Relaxed structures from a DFT study of an O vacancy near the interface of amorphous SiO2 on β-Ga2O3(-201)

They can include metastable forms and reference structures, such as a clean host or a free molecule. Learned potentials proposed many of the starting structures, and made any amorphous part.

A reaction's end (Ga60HO155Si33, charge +1), relaxed in r2SCAN:
249
Lattice="10.5862 0 0 0.3246 10.5813 0 0 0 27.0751" pbc="T T T"
Ga 4.109 6.843 0.31
Ga 8.011 0.605 0.365
Ga 10.286 2.898 0.621
Ga 1.779 4.772 0.679
O 9.799 1.117 0.835
O 3.529 5.174 0.862
O 5.839 7.183 0.894
O 8.069 9.406 0.889
O 8.984 6.541 1.039
O 1.439 3.045 1.135
O 2.074 0.343 1.224
Ga 6.394 8.849 1.294
O 10.775 8.893 1.256
O 6.965 1.65 1.41
O 3.049 8.013 1.379
O 4.133 2.391 1.471
O 6.315 4.487 1.451
O 5.154 10.122 1.505
O 9.095 3.863 1.568
O 0.855 5.985 1.683
Ga 4.579 4.099 2.208
Ga 0.173 0.092 2.267
Ga 5.336 1.222 2.322
Ga 7.465 3.249 2.292
Ga 6.607 6.117 2.314
Ga 9.053 8.47 2.261
Ga 2.495 2.106 2.405
Ga 1.489 7.56 2.416
Ga 3.543 9.62 2.397
Ga 9.715 5.467 2.516
O 7.222 8.007 2.965
O 0.813 1.527 3.323
O 1.726 9.325 3.319
O 9.547 10.063 3.26
O 3.514 0.751 3.449
O 5.807 2.885 3.447
O 3.009 3.681 3.413
O 7.979 5.324 3.438
O 5.107 5.687 3.385
O 10.064 7.295 3.403
O 6.379 0.117 3.634
O 8.546 2.297 3.662
O 0.144 4.397 3.736
O 4.551 8.556 3.669
O 2.331 6.553 3.787
Ga 8.052 0.616 4.152
Ga 10.25 2.693 4.184
Ga 1.863 4.829 4.213
Ga 4.062 6.885 4.237
Ga 6.216 9.053 4.234
Ga 5.624 3.091 5.247
Ga 1.568 9.431 5.201
Ga 3.449 0.944 5.285
Ga 7.802 5.229 5.272
Ga 9.964 7.323 5.263
O 3.234 9.856 5.844
O 5.121 1.426 5.882
O 7.304 3.569 5.877
O 9.481 5.663 5.9
O 1.045 7.79 5.856
O 0.085 0.043 6.007
O 7.916 0.724 6.042
O 6.613 6.421 6.013
O 8.76 8.519 5.976
O 2.296 2.145 6.073
O 10.124 2.818 6.066
O 4.473 4.262 6.075
O 1.702 4.923 6.083
O 3.874 7.043 6.088
O 6.044 9.178 6.063
Ga 8.338 2.463 7.048
Ga 2.107 6.68 7.049
Ga 9.427 10.04 7.009
Ga 6.128 0.369 7.103
Ga 0.738 1.56 7.058
Ga 2.929 3.673 7.087
Ga 10.543 4.552 7.084
Ga 5.079 5.806 7.071
Ga 7.232 7.934 7.065
Ga 4.258 8.813 7.084
O 9.531 1.222 8.068
O 1.15 3.315 8.132
O 3.294 5.421 8.082
O 0.574 6.086 8.124
O 5.477 7.573 8.066
O 2.716 8.206 8.107
O 7.649 9.679 8.056
O 4.887 10.358 8.108
O 6.82 1.883 8.184
O 8.991 3.947 8.172
O 1.724 0.509 8.337
O 6.114 4.753 8.326
O 8.273 6.848 8.293
O 10.427 8.976 8.272
O 3.948 2.629 8.392
Ga 9.976 7.285 8.817
Ga 5.634 3.085 8.937
Ga 7.811 5.167 8.857
Ga 1.545 9.402 8.851
Ga 3.415 0.948 8.967
Ga 9.355 1.365 9.889
Ga 3.094 5.572 9.907
Ga 5.265 7.748 9.902
Ga 7.453 9.801 9.901
Ga 1.039 3.41 9.986
O 4.785 6.045 10.399
O 6.988 8.101 10.428
O 9.13 10.304 10.442
O 0.387 1.824 10.606
O 2.686 3.917 10.611
O 5.939 0.341 10.71
O 2.039 6.832 10.714
O 9.836 7.325 10.685
O 4.171 8.962 10.668
O 1.322 9.471 10.698
O 3.14 1.173 10.789
O 5.683 3.29 10.837
O 10.468 4.632 10.837
O 7.713 5.21 10.752
O 8.289 2.349 11.253
Ga 7.998 7.037 11.605
Ga 10.228 9.199 11.599
Ga 5.623 5.021 11.681
Ga 0.557 6.228 11.67
Ga 2.701 8.388 11.747
Ga 6.419 1.745 11.819
Ga 8.94 4.181 11.798
Ga 1.487 0.708 11.894
Ga 4.647 10.449 11.945
Ga 3.543 2.818 12.028
O 8.673 8.651 12.473
O 6.381 6.412 12.621
O 10.38 0.197 12.654
O 4.804 1.602 12.739
O 2.942 10.019 12.703
O 0.726 7.873 12.817
Ga 9.121 1.443 12.898
O 1.923 2.328 12.926
O 4.24 4.429 12.866
O 1.458 5.17 12.984
O 8.95 5.913 12.951
O 3.681 7.27 12.962
O 5.716 9.368 13.144
O 7.465 0.778 13.274
O 9.647 3.169 13.28
Ga 7.489 9.526 13.524
H 6.81 3.677 13.646
Ga 0.83 3.571 13.716
Ga 3.114 5.705 13.65
Ga 5.409 7.626 13.706
Si 8.415 6.556 14.431
O 7.368 7.825 14.492
Si 0.566 7.886 14.453
O 0.862 9.383 14.933
O 1.671 6.848 15.043
O 9.779 7.229 15.021
Si 6.969 3.886 15.119
O 7.816 5.275 15.264
O 0.688 4.212 15.418
O 4.794 7.221 15.37
O 9.205 0.337 15.641
O 7.674 2.533 15.658
O 3.108 5.132 15.699
O 5.496 3.999 15.784
Si 1.465 5.497 15.96
Si 0.449 10.405 16.11
O 1.084 1.122 16.314
Si 8.088 1.2 16.478
O 3.16 2.76 16.456
Si 4.081 4.072 16.543
Si 4.813 8.002 16.748
O 3.866 9.345 16.832
O 6.809 0.313 16.922
O 6.342 8.44 17.138
Si 2.052 1.963 17.334
O 0.884 5.949 17.365
O 0.48 9.491 17.428
O 8.901 1.617 17.798
O 4.197 7.104 17.965
Si 6.702 9.74 18.023
O 4.274 4.537 18.081
O 2.963 1.007 18.235
O 8.108 4.086 18.166
Si 3.761 10.062 18.3
O 1.227 2.918 18.35
O 6.396 6.02 18.744
O 9.063 6.408 18.671
Si 4.787 5.897 18.85
Si 10.684 6.257 18.756
O 5.312 10.072 18.841
Si 8.428 2.684 18.904
Si 0.948 9.172 18.949
O 7.951 9.481 19.028
Si 7.843 5.415 19.07
O 2.541 9.38 19.146
O 0.673 7.633 19.32
O 7.025 2.2 19.561
O 0.463 5.04 19.73
Si 0.573 3.431 19.757
O 10.511 10.09 19.823
O 9.673 2.804 19.919
Si 8.966 9.782 20.269
O 4.272 5.981 20.373
O 7.839 4.949 20.616
O 8.061 0.447 21.096
Si 6.897 1.552 21.054
O 1.396 3.07 21.071
O 5.442 0.886 21.254
O 9.076 8.548 21.312
O 3.274 10.308 21.719
Si 7.257 4.35 22.014
Si 4.362 5.621 21.969
O 7.28 2.73 22.086
Si 4.107 0.827 22.165
O 3.527 2.316 22.213
O 5.698 4.734 22.168
Si 2.32 3.357 22.362
O 3.002 4.821 22.359
O 0.864 8.804 22.54
Si 9.804 8.663 22.765
Si 2.142 9.792 22.827
O 4.503 6.903 22.948
O 8.24 4.935 23.143
O 1.172 0.596 23.324
O 9.254 10.02 23.483
O 9.304 7.355 23.581
O 4.566 0.493 23.676
O 1.44 3.118 23.728
O 3.057 9.198 24.017
Si 8.255 6.222 24.124
O 6.722 6.648 24.275
Si 0.893 1.743 24.401
Si 5.211 7.186 24.411
Si 4.393 9.901 24.65
O 9.898 1.623 24.738
O 5.508 8.763 24.716
Si 8.979 0.254 24.877
O 8.725 5.777 25.589
O 4.263 6.652 25.59
O 7.661 0.723 25.655
O 1.628 1.456 25.835
O 9.926 9.71 25.892
O 4.063 10.519 26.112
O 0.235 7.235 26.289
O 1.803 9.389 26.326
Si 2.242 0.192 26.662
O 0.145 4.636 26.697
Si 9.796 6.039 26.744
Si 0.37 8.787 26.675

A reaction's end (Ga60HO155Si33, charge +1), relaxed in r2SCAN:
249
Lattice="10.5862 0 0 0.3246 10.5813 0 0 0 27.0751" pbc="T T T"
Ga 4.107 6.844 0.296
Ga 8.007 0.606 0.367
Ga 10.28 2.9 0.629
Ga 1.772 4.775 0.68
O 9.795 1.118 0.837
O 3.524 5.178 0.856
O 5.833 7.184 0.892
O 8.065 9.407 0.894
O 8.978 6.543 1.049
O 1.437 3.045 1.13
O 2.079 0.342 1.22
Ga 6.389 8.85 1.299
O 10.772 8.894 1.26
O 6.963 1.65 1.419
O 3.049 8.012 1.38
O 4.133 2.394 1.477
O 6.312 4.488 1.458
O 5.152 10.125 1.514
O 9.093 3.864 1.581
O 0.851 5.984 1.693
Ga 4.574 4.103 2.211
Ga 0.168 0.091 2.27
Ga 5.334 1.225 2.332
Ga 7.46 3.25 2.302
Ga 6.602 6.119 2.319
Ga 9.049 8.469 2.265
Ga 2.491 2.108 2.404
Ga 1.491 7.56 2.418
Ga 3.539 9.622 2.4
Ga 9.711 5.469 2.528
O 7.215 8.007 2.969
O 0.809 1.529 3.322
O 1.723 9.326 3.323
O 9.543 10.063 3.265
O 3.003 3.685 3.413
O 7.973 5.324 3.447
O 5.101 5.691 3.39
O 10.056 7.296 3.413
O 3.508 0.755 3.454
O 5.803 2.887 3.457
O 6.375 0.118 3.646
O 8.543 2.297 3.673
O 0.141 4.398 3.748
O 4.545 8.559 3.677
O 2.327 6.556 3.796
Ga 8.05 0.615 4.16
Ga 10.248 2.693 4.191
Ga 1.86 4.832 4.22
Ga 4.059 6.888 4.247
Ga 6.211 9.053 4.242
Ga 1.563 9.435 5.209
Ga 3.438 0.947 5.291
Ga 5.619 3.091 5.257
Ga 7.799 5.231 5.281
Ga 9.957 7.33 5.273
O 5.111 1.427 5.891
O 7.298 3.571 5.89
O 9.478 5.667 5.909
O 1.042 7.792 5.865
O 3.23 9.858 5.854
O 0.076 0.047 6.012
O 6.612 6.42 6.03
O 8.752 8.522 5.994
O 7.909 0.727 6.052
O 2.286 2.15 6.083
O 10.121 2.822 6.074
O 4.468 4.263 6.087
O 1.702 4.928 6.094
O 3.873 7.044 6.099
O 6.04 9.173 6.074
Ga 9.418 10.048 7.025
Ga 6.127 0.368 7.104
Ga 0.725 1.565 7.068
Ga 8.333 2.464 7.061
Ga 2.92 3.68 7.098
Ga 10.54 4.556 7.091
Ga 5.077 5.805 7.083
Ga 2.104 6.684 7.062
Ga 7.227 7.937 7.085
Ga 4.257 8.81 7.095
O 9.525 1.229 8.084
O 3.299 5.429 8.104
O 0.569 6.089 8.134
O 5.474 7.563 8.087
O 2.713 8.208 8.116
O 7.639 9.69 8.077
O 4.891 10.356 8.116
O 6.81 1.884 8.193
O 1.142 3.33 8.154
O 8.99 3.948 8.179
O 1.717 0.507 8.331
O 6.105 4.748 8.349
O 8.266 6.846 8.307
O 10.424 8.977 8.271
O 3.932 2.634 8.395
Ga 9.969 7.29 8.82
Ga 1.537 9.403 8.848
Ga 3.406 0.945 8.942
Ga 5.619 3.075 8.946
Ga 7.809 5.161 8.859
Ga 9.355 1.379 9.916
Ga 3.12 5.585 9.931
Ga 5.287 7.728 9.929
Ga 7.438 9.854 9.929
Ga 0.998 3.442 10.011
O 7.003 8.134 10.432
O 9.143 10.302 10.437
O 4.805 6.029 10.47
O 0.411 1.816 10.597
O 2.669 3.939 10.633
O 2.034 6.83 10.721
O 9.838 7.335 10.686
O 4.2 8.965 10.668
O 1.33 9.47 10.697
O 5.971 0.398 10.802
O 3.159 1.162 10.765
O 7.683 5.209 10.759
O 5.581 3.283 10.851
O 10.417 4.619 10.901
O 8.303 2.344 11.278
Ga 5.826 5.005 11.649
Ga 8.03 7.081 11.602
Ga 10.234 9.211 11.601
Ga 0.544 6.218 11.683
Ga 2.712 8.404 11.72
Ga 1.489 0.71 11.898
Ga 3.545 2.763 11.893
Ga 8.871 4.173 11.926
Ga 6.442 1.825 11.961
Ga 4.682 10.46 11.954
O 8.693 8.666 12.496
O 6.406 6.468 12.611
O 10.394 0.194 12.659
O 2.96 10.028 12.688
O 4.771 1.641 12.78
O 0.727 7.865 12.83
Ga 9.138 1.438 12.949
O 1.962 2.33 12.895
O 8.98 5.944 12.933
O 3.698 7.296 12.937
O 4.226 4.454 12.989
O 1.493 5.18 12.991
O 5.73 9.393 13.175
O 7.489 0.763 13.331
O 9.714 3.139 13.325
Ga 7.508 9.525 13.562
Ga 0.888 3.566 13.712
H 4.705 4.026 13.732
Ga 5.426 7.646 13.698
Ga 3.031 5.868 13.775
Si 8.403 6.541 14.424
O 7.375 7.828 14.512
Si 0.542 7.883 14.459
Si 6.981 3.817 14.747
O 0.856 9.371 14.945
O 9.775 7.201 15.035
O 1.666 6.838 15.05
O 7.777 5.233 15.165
O 4.76 7.222 15.343
O 0.722 4.193 15.427
O 5.431 3.954 15.455
O 9.219 0.363 15.611
O 7.62 2.536 15.573
O 3.114 5.153 15.719
Si 1.465 5.478 15.994
Si 0.45 10.422 16.106
O 1.103 1.129 16.298
Si 8.068 1.235 16.409
O 3.186 2.769 16.412
Si 4.155 4.053 16.445
Si 4.803 7.992 16.735
O 3.853 9.33 16.827
O 6.822 0.301 16.874
O 6.332 8.437 17.107
Si 2.079 1.98 17.302
O 0.883 5.959 17.379
O 0.48 9.515 17.431
O 8.876 1.668 17.73
O 4.203 7.069 17.942
O 4.475 4.508 17.963
Si 6.715 9.741 17.984
O 2.997 1.028 18.2
O 8.101 4.128 18.172
O 1.265 2.941 18.326
Si 3.774 10.077 18.282
O 9.095 6.433 18.714
Si 4.843 5.874 18.811
O 6.441 6.102 18.787
Si 10.709 6.271 18.786
O 5.328 10.079 18.809
Si 8.42 2.707 18.866
Si 0.959 9.193 18.947
O 7.961 9.48 18.994
Si 7.868 5.443 19.096
O 2.551 9.419 19.139
O 0.717 7.649 19.325
O 7.032 2.203 19.543
Si 0.586 3.427 19.734
O 0.496 5.041 19.74
O 10.511 10.095 19.822
O 9.684 2.803 19.865
O 4.274 5.894 20.322
Si 8.963 9.777 20.25
O 7.859 4.953 20.634
Si 6.897 1.549 21.032
O 8.051 0.436 21.078
O 1.388 3.042 21.055
O 5.44 0.885 21.239
O 9.072 8.544 21.296
O 3.274 10.296 21.712
Si 4.362 5.589 21.935
Si 7.265 4.336 22.018
O 7.29 2.717 22.074
Si 4.107 0.818 22.153
O 3.522 2.304 22.199
O 5.702 4.713 22.158
Si 2.312 3.34 22.345
O 2.995 4.804 22.333
O 0.856 8.797 22.529
Si 9.795 8.658 22.753
Si 2.136 9.783 22.816
O 4.496 6.878 22.911
O 8.24 4.911 23.161
O 1.167 0.588 23.31
O 9.248 10.012 23.481
O 9.293 7.346 23.565
O 4.557 0.489 23.668
O 1.436 3.107 23.715
O 3.047 9.189 24.009
Si 8.248 6.215 24.12
O 6.71 6.63 24.251
Si 0.896 1.732 24.393
Si 5.199 7.172 24.378
Si 4.389 9.889 24.634
O 9.902 1.61 24.738
O 5.504 8.75 24.671
Si 8.977 0.246 24.876
O 8.71 5.793 25.596
O 4.257 6.654 25.572
O 7.661 0.72 25.656
O 1.643 1.443 25.821
O 9.92 9.702 25.893
O 4.069 10.491 26.106
O 0.231 7.231 26.298
O 1.8 9.383 26.326
Si 2.249 0.181 26.657
O 10.717 4.638 26.704
Si 9.784 6.042 26.75
Si 0.367 8.784 26.679

A reaction's end (Ga60HO155Si33, charge +1), relaxed in HSE06:
249
Lattice="10.5862 0 0 0.3246 10.5813 0 0 0 27.0751" pbc="T T T"
Ga 4.112 6.847 0.309
Ga 8.008 0.611 0.356
Ga 10.277 2.912 0.635
Ga 1.768 4.781 0.679
O 9.787 1.135 0.836
O 3.517 5.183 0.851
O 5.831 7.192 0.91
O 8.061 9.419 0.895
O 8.982 6.55 1.04
O 1.434 3.052 1.122
O 2.07 0.342 1.217
Ga 6.392 8.856 1.303
O 10.77 8.902 1.26
O 6.957 1.655 1.402
O 3.049 8.017 1.38
O 4.126 2.398 1.477
O 6.305 4.494 1.461
O 5.152 10.126 1.52
O 9.085 3.875 1.577
O 0.847 5.995 1.683
Ga 4.568 4.106 2.204
Ga 0.163 0.102 2.262
Ga 5.331 1.231 2.315
Ga 7.453 3.25 2.281
Ga 6.593 6.123 2.323
Ga 9.046 8.486 2.267
Ga 2.486 2.116 2.4
Ga 1.489 7.568 2.409
Ga 3.535 9.629 2.397
Ga 9.703 5.482 2.517
O 7.212 8.027 2.967
O 0.798 1.542 3.306
O 1.718 9.33 3.317
O 9.539 10.079 3.255
O 3.495 0.76 3.448
O 5.798 2.89 3.445
O 2.992 3.696 3.397
O 7.969 5.35 3.441
O 5.09 5.699 3.382
O 10.049 7.307 3.404
O 6.372 0.131 3.635
O 8.537 2.304 3.657
O 0.136 4.406 3.731
O 4.541 8.565 3.671
O 2.323 6.56 3.783
Ga 8.044 0.627 4.149
Ga 10.238 2.705 4.176
Ga 1.852 4.84 4.207
Ga 4.051 6.896 4.234
Ga 6.202 9.072 4.23
Ga 5.623 3.087 5.245
Ga 1.567 9.43 5.199
Ga 3.445 0.943 5.283
Ga 7.8 5.232 5.272
Ga 9.96 7.325 5.261
O 1.042 7.79 5.848
O 3.232 9.856 5.838
O 5.117 1.424 5.875
O 7.302 3.57 5.867
O 9.479 5.665 5.891
O 0.088 0.038 6.012
O 7.917 0.725 6.038
O 6.614 6.417 6.025
O 8.762 8.517 5.986
O 2.298 2.14 6.081
O 10.124 2.816 6.058
O 4.476 4.255 6.083
O 1.701 4.921 6.077
O 3.872 7.04 6.085
O 6.043 9.177 6.059
Ga 8.334 2.465 7.042
Ga 2.102 6.682 7.044
Ga 9.424 10.042 7.003
Ga 6.122 0.372 7.102
Ga 0.734 1.56 7.051
Ga 2.926 3.674 7.082
Ga 10.54 4.554 7.077
Ga 5.076 5.806 7.066
Ga 7.229 7.937 7.061
Ga 4.253 8.816 7.083
O 9.523 1.228 8.065
O 1.143 3.318 8.128
O 3.286 5.423 8.079
O 0.566 6.092 8.109
O 5.468 7.578 8.063
O 2.706 8.212 8.094
O 7.64 9.683 8.052
O 4.875 10.366 8.096
O 6.808 1.891 8.166
O 8.982 3.956 8.151
O 1.716 0.511 8.336
O 6.111 4.757 8.326
O 8.271 6.852 8.29
O 10.423 8.977 8.27
O 3.945 2.634 8.395
Ga 7.808 5.172 8.848
Ga 9.972 7.288 8.812
Ga 1.539 9.403 8.846
Ga 5.631 3.09 8.931
Ga 3.406 0.953 8.958
Ga 9.363 1.348 9.884
Ga 3.094 5.562 9.903
Ga 5.267 7.736 9.899
Ga 7.457 9.787 9.897
Ga 1.039 3.403 9.98
O 4.781 6.037 10.395
O 6.988 8.09 10.419
O 9.133 10.293 10.432
O 0.389 1.818 10.596
O 2.683 3.908 10.605
O 5.946 0.324 10.709
O 7.729 5.208 10.74
O 2.048 6.818 10.726
O 9.842 7.315 10.679
O 4.178 8.945 10.674
O 1.322 9.453 10.692
O 3.135 1.163 10.781
O 5.706 3.29 10.83
O 10.478 4.624 10.838
O 8.295 2.338 11.241
Ga 7.995 7.025 11.599
Ga 10.229 9.187 11.594
Ga 5.609 5.013 11.68
Ga 0.559 6.225 11.666
Ga 2.708 8.378 11.745
Ga 6.417 1.735 11.804
Ga 8.944 4.174 11.782
Ga 1.485 0.699 11.888
Ga 4.646 10.44 11.938
Ga 3.53 2.805 12.028
O 8.665 8.643 12.455
O 10.375 0.194 12.635
O 6.373 6.402 12.612
O 4.801 1.596 12.715
O 2.94 10.012 12.688
O 0.715 7.867 12.821
Ga 9.117 1.438 12.877
O 1.913 2.322 12.919
O 4.226 4.418 12.853
O 8.937 5.905 12.945
O 1.45 5.165 12.986
O 3.677 7.259 12.975
O 5.711 9.358 13.138
O 7.468 0.768 13.257
O 9.646 3.161 13.261
Ga 7.482 9.518 13.5
Ga 3.105 5.691 13.642
Ga 0.821 3.566 13.709
H 6.8 3.66 13.657
Ga 5.408 7.619 13.709
Si 8.404 6.548 14.419
O 7.365 7.82 14.473
Si 0.55 7.88 14.454
O 0.835 9.377 14.939
O 1.652 6.844 15.043
O 9.765 7.22 15.012
Si 6.961 3.882 15.125
O 7.805 5.271 15.255
O 0.694 4.204 15.41
O 4.806 7.236 15.382
O 9.211 0.354 15.668
O 7.664 2.534 15.672
O 3.102 5.135 15.69
O 5.488 3.999 15.783
Si 1.458 5.491 15.953
Si 0.45 10.405 16.12
O 1.099 1.11 16.327
Si 8.091 1.211 16.5
O 3.156 2.776 16.473
Si 4.079 4.085 16.546
Si 4.831 8.011 16.759
O 3.882 9.348 16.841
O 6.819 0.321 16.948
O 6.357 8.452 17.144
Si 2.062 1.958 17.344
O 0.875 5.932 17.358
O 0.484 9.491 17.433
O 8.898 1.637 17.816
O 4.223 7.119 17.983
Si 6.709 9.745 18.039
O 4.287 4.56 18.075
O 2.989 1.009 18.232
O 8.096 4.091 18.191
Si 3.771 10.062 18.306
O 1.233 2.895 18.369
O 9.079 6.396 18.697
O 6.41 6.031 18.776
Si 10.698 6.248 18.756
Si 8.427 2.693 18.928
Si 4.802 5.906 18.861
Si 0.953 9.167 18.948
O 5.317 10.066 18.853
O 7.949 9.482 19.049
Si 7.851 5.417 19.098
O 2.542 9.394 19.145
O 0.695 7.625 19.305
O 7.034 2.2 19.593
O 0.493 5.036 19.726
Si 0.582 3.429 19.765
O 10.512 10.073 19.823
O 9.68 2.818 19.928
Si 8.971 9.778 20.282
O 4.281 5.973 20.381
O 7.848 4.944 20.638
O 8.079 0.445 21.11
Si 6.913 1.545 21.08
O 1.393 3.075 21.085
O 5.466 0.868 21.286
O 9.085 8.546 21.322
O 3.295 10.292 21.727
Si 7.265 4.343 22.032
Si 4.374 5.612 21.974
O 7.289 2.725 22.111
Si 4.115 0.821 22.172
O 3.533 2.307 22.183
O 5.708 4.728 22.176
Si 2.333 3.35 22.362
O 3.018 4.81 22.365
O 0.876 8.799 22.54
Si 9.819 8.654 22.769
Si 2.154 9.785 22.824
O 4.512 6.893 22.95
O 8.244 4.929 23.161
O 1.185 0.593 23.304
O 9.271 10.003 23.495
O 9.324 7.342 23.576
O 4.542 0.514 23.696
O 1.465 3.105 23.732
O 3.057 9.196 24.022
Si 8.266 6.224 24.127
O 6.739 6.667 24.264
Si 0.911 1.729 24.391
Si 5.226 7.192 24.403
O 9.918 1.611 24.726
O 5.515 8.773 24.685
Si 4.391 9.9 24.65
Si 8.991 0.254 24.876
O 7.676 0.736 25.645
O 8.722 5.789 25.596
O 4.29 6.669 25.592
O 1.646 1.435 25.819
O 9.922 9.72 25.909
O 4.066 10.49 26.122
O 0.226 7.242 26.295
O 1.796 9.382 26.328
Si 2.244 0.179 26.66
O 10.72 4.645 26.706
Si 0.364 8.791 26.683
Si 9.791 6.047 26.752
